Relaxed structures from a DFT study of SiH3N(C(CH3)(NCH(CH3)2))(CH(CH3)2) adsorbed on Ni-terminated δ-Ni2Si(100) (axes b < a < c)

They can include metastable forms and reference structures, such as a clean host or a free molecule. Learned potentials proposed many of the starting structures, and made any amorphous part.

A slab (C8H20N2Ni72Si37), relaxed in rev-vdW-DF2 with the first 48 atoms held:
139
Lattice="13.1821 0 0 -5.6624 11.904 0 0 0 25" pbc="T T F"
Ni -0.02 1.707 6
Ni 10.021 3.691 6
Ni 6.881 5.675 6
Ni 3.74 7.659 6
Ni 0.599 9.643 6
Ni -2.542 11.627 6
Ni 4.464 1.849 6.646
Ni 1.323 3.833 6.646
Ni -1.818 5.817 6.646
Ni 8.223 7.801 6.646
Ni 5.083 9.785 6.646
Ni 1.942 11.769 6.646
Si 8.826 1.8 6.872
Si 5.686 3.784 6.872
Si 2.545 5.768 6.872
Si -0.596 7.752 6.872
Si -3.737 9.736 6.872
Si 6.305 11.72 6.872
Si 2.235 1.8 7.232
Si -0.905 3.784 7.232
Si 9.136 5.768 7.232
Si 5.995 7.752 7.232
Si 2.854 9.736 7.232
Si -0.286 11.72 7.232
Ni 11.055 1.849 7.459
Ni 7.914 3.833 7.459
Ni 4.773 5.817 7.459
Ni 1.632 7.801 7.459
Ni -1.508 9.785 7.459
Ni -4.649 11.769 7.459
Ni 6.571 1.707 8.104
Ni 3.43 3.691 8.104
Ni 0.289 5.675 8.104
Ni -2.851 7.659 8.104
Ni 7.19 9.643 8.104
Ni 4.049 11.627 8.104
Ni 3.47 0.277 8.508
Ni 0.33 2.261 8.508
Ni 10.371 4.245 8.508
Ni 7.23 6.229 8.508
Ni 4.09 8.213 8.508
Ni 0.949 10.197 8.508
Ni 12.169 0.135 9.154
Ni 9.028 2.119 9.154
Ni 5.887 4.103 9.154
Ni 2.747 6.087 9.154
Ni -0.394 8.071 9.154
Ni -3.535 10.055 9.154
Si 1.53 4.145 9.323
Si -1.616 6.139 9.311
Si 8.422 8.129 9.331
Si 7.809 0.19 9.368
Si 4.674 2.17 9.358
Si 5.281 10.107 9.362
Si -1.32 10.086 9.724
Si 1.195 0.143 9.793
Si 11.226 2.125 9.793
Si 8.096 4.122 9.789
Si 4.952 6.091 9.787
Si 1.805 8.081 9.782
Ni 5.563 0.11 9.931
Ni 2.424 2.079 9.909
Ni -0.724 4.072 9.888
Ni 9.33 6.081 9.905
Ni 6.178 8.04 9.922
Ni 3.031 10.021 9.931
Ni 10.028 0.235 10.54
Ni 6.899 2.227 10.537
Ni 3.756 4.188 10.544
Ni 7.499 10.163 10.527
Ni 0.616 6.143 10.588
Ni -2.485 8.267 10.632
Ni 0.008 1.756 11.045
Ni 6.912 5.718 11.046
Ni 3.786 7.707 11.031
Ni 0.531 9.67 11.048
Ni 10.049 3.75 11.05
Ni -2.494 11.565 11.066
Ni 1.288 3.803 11.546
Ni -1.829 5.809 11.534
Ni 4.428 1.806 11.586
Ni 8.225 7.768 11.555
Ni 5.071 9.759 11.595
Ni 1.913 11.72 11.595
Si -0.63 7.68 12.099
Si 2.215 1.758 12.222
Ni 11.029 1.824 12.206
Si -0.919 3.807 12.196
Ni 7.884 3.792 12.222
Si 2.487 5.684 12.194
Si 9.122 5.734 12.222
Ni 4.753 5.774 12.21
Si 5.997 7.722 12.249
Ni 1.631 7.782 12.167
Si -3.784 9.657 12.193
Ni -4.679 11.732 12.209
Si -0.312 11.692 12.25
Si 8.767 1.708 12.314
Si 5.621 3.684 12.328
Si 2.846 9.722 12.257
Si 6.249 11.639 12.333
Ni -1.517 9.769 12.621
Ni 6.534 1.649 12.897
Ni 3.369 3.644 12.895
Ni 7.179 9.586 12.89
Ni 4.019 11.583 12.913
Ni 0.282 5.67 13.046
Ni -2.883 7.596 12.991
H -1.093 10.197 14.062
H -0.277 2.802 14.544
H -2.789 7.276 14.532
H 2.11 3.683 14.551
Si -1.828 8.702 14.625
H 0.989 9.448 14.565
H 2.344 7.359 14.818
N 0.169 5.649 15.034
N -0.324 7.946 15.159
C -0.466 3.255 15.528
C 0.858 8.822 15.468
H -1.518 3.576 15.562
C 1.952 4.028 15.598
C -0.309 6.653 15.716
C 2.144 8.027 15.668
H 2.987 8.73 15.75
C 0.487 4.413 15.81
H 2.628 4.87 15.8
H -2.565 9.361 15.753
H -0.318 2.468 16.284
H 2.214 3.191 16.262
H -0.316 10.348 16.514
H 2.117 7.428 16.593
C 0.598 9.753 16.656
H 1.44 10.454 16.768
H 0.403 4.66 16.878
C -0.858 6.539 17.123
H -1.334 5.572 17.329
H -1.596 7.337 17.273
H 0.499 9.187 17.596
H -0.062 6.698 17.872

A slab (C8H20N2Ni72Si37), relaxed in rev-vdW-DF2 with the first 48 atoms held:
139
Lattice="13.1821 0 0 -5.6624 11.904 0 0 0 25" pbc="T T F"
Ni -0.02 1.707 6
Ni 10.021 3.691 6
Ni 6.881 5.675 6
Ni 3.74 7.659 6
Ni 0.599 9.643 6
Ni -2.542 11.627 6
Ni 4.464 1.849 6.646
Ni 1.323 3.833 6.646
Ni -1.818 5.817 6.646
Ni 8.223 7.801 6.646
Ni 5.083 9.785 6.646
Ni 1.942 11.769 6.646
Si 8.826 1.8 6.872
Si 5.686 3.784 6.872
Si 2.545 5.768 6.872
Si -0.596 7.752 6.872
Si -3.737 9.736 6.872
Si 6.305 11.72 6.872
Si 2.235 1.8 7.232
Si -0.905 3.784 7.232
Si 9.136 5.768 7.232
Si 5.995 7.752 7.232
Si 2.854 9.736 7.232
Si -0.286 11.72 7.232
Ni 11.055 1.849 7.459
Ni 7.914 3.833 7.459
Ni 4.773 5.817 7.459
Ni 1.632 7.801 7.459
Ni -1.508 9.785 7.459
Ni -4.649 11.769 7.459
Ni 6.571 1.707 8.104
Ni 3.43 3.691 8.104
Ni 0.289 5.675 8.104
Ni -2.851 7.659 8.104
Ni 7.19 9.643 8.104
Ni 4.049 11.627 8.104
Ni 3.47 0.277 8.508
Ni 0.33 2.261 8.508
Ni 10.371 4.245 8.508
Ni 7.23 6.229 8.508
Ni 4.09 8.213 8.508
Ni 0.949 10.197 8.508
Ni 12.169 0.135 9.154
Ni 9.028 2.119 9.154
Ni 5.887 4.103 9.154
Ni 2.747 6.087 9.154
Ni -0.394 8.071 9.154
Ni -3.535 10.055 9.154
Si 1.532 4.144 9.326
Si -1.616 6.139 9.311
Si 8.421 8.128 9.328
Si 7.808 0.19 9.369
Si 4.674 2.172 9.363
Si 5.282 10.107 9.358
Si -1.32 10.088 9.718
Si 1.198 0.143 9.794
Si 11.227 2.125 9.792
Si 8.095 4.122 9.789
Si 4.951 6.092 9.789
Si 1.805 8.079 9.785
Ni 5.561 0.111 9.933
Ni 2.424 2.079 9.914
Ni -0.723 4.074 9.885
Ni 9.329 6.081 9.905
Ni 6.176 8.04 9.92
Ni 3.033 10.022 9.925
Ni 10.027 0.235 10.537
Ni 6.9 2.227 10.538
Ni 3.757 4.189 10.546
Ni 7.501 10.163 10.527
Ni 0.618 6.143 10.59
Ni -2.486 8.268 10.634
Ni 0.011 1.76 11.042
Ni 10.045 3.747 11.05
Ni 6.912 5.721 11.047
Ni 3.781 7.708 11.036
Ni 0.531 9.674 11.035
Ni -2.49 11.551 11.076
Ni -1.837 5.802 11.534
Ni 8.224 7.773 11.55
Ni 4.426 1.8 11.591
Ni 1.294 3.809 11.551
Ni 5.079 9.761 11.59
Ni 1.913 11.715 11.595
Si -0.636 7.668 12.074
Si 2.213 1.762 12.229
Ni 11.029 1.823 12.2
Si -0.915 3.805 12.188
Ni 7.882 3.793 12.223
Si 2.485 5.693 12.224
Si 9.119 5.738 12.224
Ni 4.752 5.774 12.214
Si 5.999 7.723 12.248
Ni 1.624 7.793 12.177
Si -3.774 9.66 12.193
Si 2.861 9.723 12.245
Ni -4.677 11.734 12.207
Si 8.766 1.708 12.311
Si 5.618 3.681 12.328
Si 6.252 11.64 12.331
Si -0.311 11.683 12.253
Ni -1.497 9.748 12.64
Ni 6.533 1.645 12.896
Ni 3.37 3.645 12.899
Ni 7.186 9.587 12.888
Ni 4.023 11.584 12.912
Ni -2.886 7.601 12.995
Ni 0.281 5.67 13.051
H -1.071 10.165 14.075
H 1.104 8.838 14.237
H -0.232 2.695 14.482
H -2.913 7.348 14.545
H 2.099 3.718 14.635
Si -1.875 8.72 14.664
N 0.106 5.595 15.033
H 2.246 6.85 15.133
H -1.596 3.478 15.319
N -0.446 7.88 15.336
C 0.886 8.559 15.293
C -0.545 3.169 15.423
C 1.842 3.951 15.692
C -0.545 6.534 15.678
H -2.619 9.438 15.744
C 0.365 4.337 15.798
C 2.045 7.704 15.789
H 2.947 8.333 15.81
H -0.027 10.491 15.84
H 2.503 4.752 16.045
H 1.737 10.425 15.985
C 0.814 9.843 16.127
H -0.489 2.396 16.206
H 2.033 3.044 16.285
H 1.863 7.337 16.814
H 0.19 4.568 16.862
H -1.885 5.254 16.853
C -1.44 6.257 16.863
H -2.245 7.005 16.878
H 0.709 9.599 17.196
H -0.881 6.395 17.804

A slab (C8H20N2Ni72Si37), relaxed in rev-vdW-DF2 with the first 48 atoms held:
139
Lattice="13.1821 0 0 -5.6624 11.904 0 0 0 25" pbc="T T F"
Ni -0.02 1.707 6
Ni 10.021 3.691 6
Ni 6.881 5.675 6
Ni 3.74 7.659 6
Ni 0.599 9.643 6
Ni -2.542 11.627 6
Ni 4.464 1.849 6.646
Ni 1.323 3.833 6.646
Ni -1.818 5.817 6.646
Ni 8.223 7.801 6.646
Ni 5.083 9.785 6.646
Ni 1.942 11.769 6.646
Si 8.826 1.8 6.872
Si 5.686 3.784 6.872
Si 2.545 5.768 6.872
Si -0.596 7.752 6.872
Si -3.737 9.736 6.872
Si 6.305 11.72 6.872
Si 2.235 1.8 7.232
Si -0.905 3.784 7.232
Si 9.136 5.768 7.232
Si 5.995 7.752 7.232
Si 2.854 9.736 7.232
Si -0.286 11.72 7.232
Ni 11.055 1.849 7.459
Ni 7.914 3.833 7.459
Ni 4.773 5.817 7.459
Ni 1.632 7.801 7.459
Ni -1.508 9.785 7.459
Ni -4.649 11.769 7.459
Ni 6.571 1.707 8.104
Ni 3.43 3.691 8.104
Ni 0.289 5.675 8.104
Ni -2.851 7.659 8.104
Ni 7.19 9.643 8.104
Ni 4.049 11.627 8.104
Ni 3.47 0.277 8.508
Ni 0.33 2.261 8.508
Ni 10.371 4.245 8.508
Ni 7.23 6.229 8.508
Ni 4.09 8.213 8.508
Ni 0.949 10.197 8.508
Ni 12.169 0.135 9.154
Ni 9.028 2.119 9.154
Ni 5.887 4.103 9.154
Ni 2.747 6.087 9.154
Ni -0.394 8.071 9.154
Ni -3.535 10.055 9.154
Si 7.803 0.193 9.328
Si 8.432 8.112 9.325
Si 5.285 10.107 9.312
Si 4.663 2.172 9.359
Si 1.527 4.158 9.37
Si -1.608 6.139 9.363
Si 11.243 2.152 9.718
Si 1.187 0.145 9.782
Si 8.099 4.112 9.795
Si 4.945 6.094 9.792
Si 1.814 8.09 9.789
Si -1.33 10.06 9.788
Ni 5.558 0.105 9.92
Ni 2.414 2.086 9.927
Ni -0.72 4.079 9.934
Ni 9.325 6.047 9.914
Ni 6.177 8.041 9.888
Ni 3.049 10.05 9.905
Ni 6.882 2.228 10.527
Ni 3.746 4.204 10.539
Ni 0.618 6.195 10.538
Ni -2.524 8.157 10.546
Ni 10.079 0.333 10.636
Ni 7.518 10.112 10.586
Ni -0.092 1.739 11.038
Ni 6.912 5.728 11.043
Ni 0.633 9.69 11.046
Ni -2.497 11.677 11.034
Ni 10.074 3.616 11.075
Ni 3.765 7.718 11.05
Ni 8.194 7.778 11.55
Ni 5.068 9.773 11.537
Ni 4.46 1.827 11.591
Ni 1.295 3.78 11.596
Ni -1.856 5.769 11.591
Ni 1.943 11.741 11.55
Si 6.266 11.642 12.08
Si 8.788 1.724 12.193
Si 2.241 1.788 12.249
Ni 7.887 3.799 12.207
Si 9.114 5.732 12.229
Ni 4.748 5.794 12.203
Ni 1.601 7.761 12.222
Si 5.988 7.777 12.195
Si -3.791 9.664 12.205
Ni -1.525 9.742 12.212
Si 2.839 9.706 12.223
Si -0.282 11.693 12.248
Ni -4.655 11.762 12.167
Si -0.931 3.748 12.255
Si 5.633 3.707 12.332
Si 2.485 5.677 12.311
Si -0.662 7.649 12.328
Ni 11.061 1.816 12.645
Ni 6.566 1.653 12.888
Ni 3.405 3.65 12.913
Ni 0.252 5.613 12.896
Ni -2.912 7.617 12.899
Ni 7.194 9.647 13.048
Ni 4.014 11.568 12.995
H 11.48 2.234 14.083
H 0.445 1.034 14.277
H 6.779 6.694 14.489
H 3.999 11.302 14.545
H 9.087 7.735 14.616
Si 10.683 0.781 14.666
N 7.057 9.589 15.032
H -4.008 10.937 15.063
C 0.249 0.691 15.315
N 6.462 11.864 15.322
C 6.481 7.149 15.445
H 5.418 7.425 15.377
H 9.932 1.491 15.747
C 8.849 7.998 15.672
C 6.402 10.52 15.684
H 2.326 0.509 15.783
C 7.364 8.343 15.8
C -4.22 11.758 15.757
H -0.733 2.556 15.958
H -3.687 8.83 15.979
H 1.033 2.546 16.114
C 0.13 1.925 16.217
H 6.589 6.373 16.219
H 9.081 7.117 16.289
H -4.369 11.347 16.769
H 7.202 8.575 16.866
H 5.142 9.216 16.922
C 5.543 10.237 16.893
H 4.705 10.948 16.899
H 0.027 1.621 17.271
H 6.111 10.429 17.82
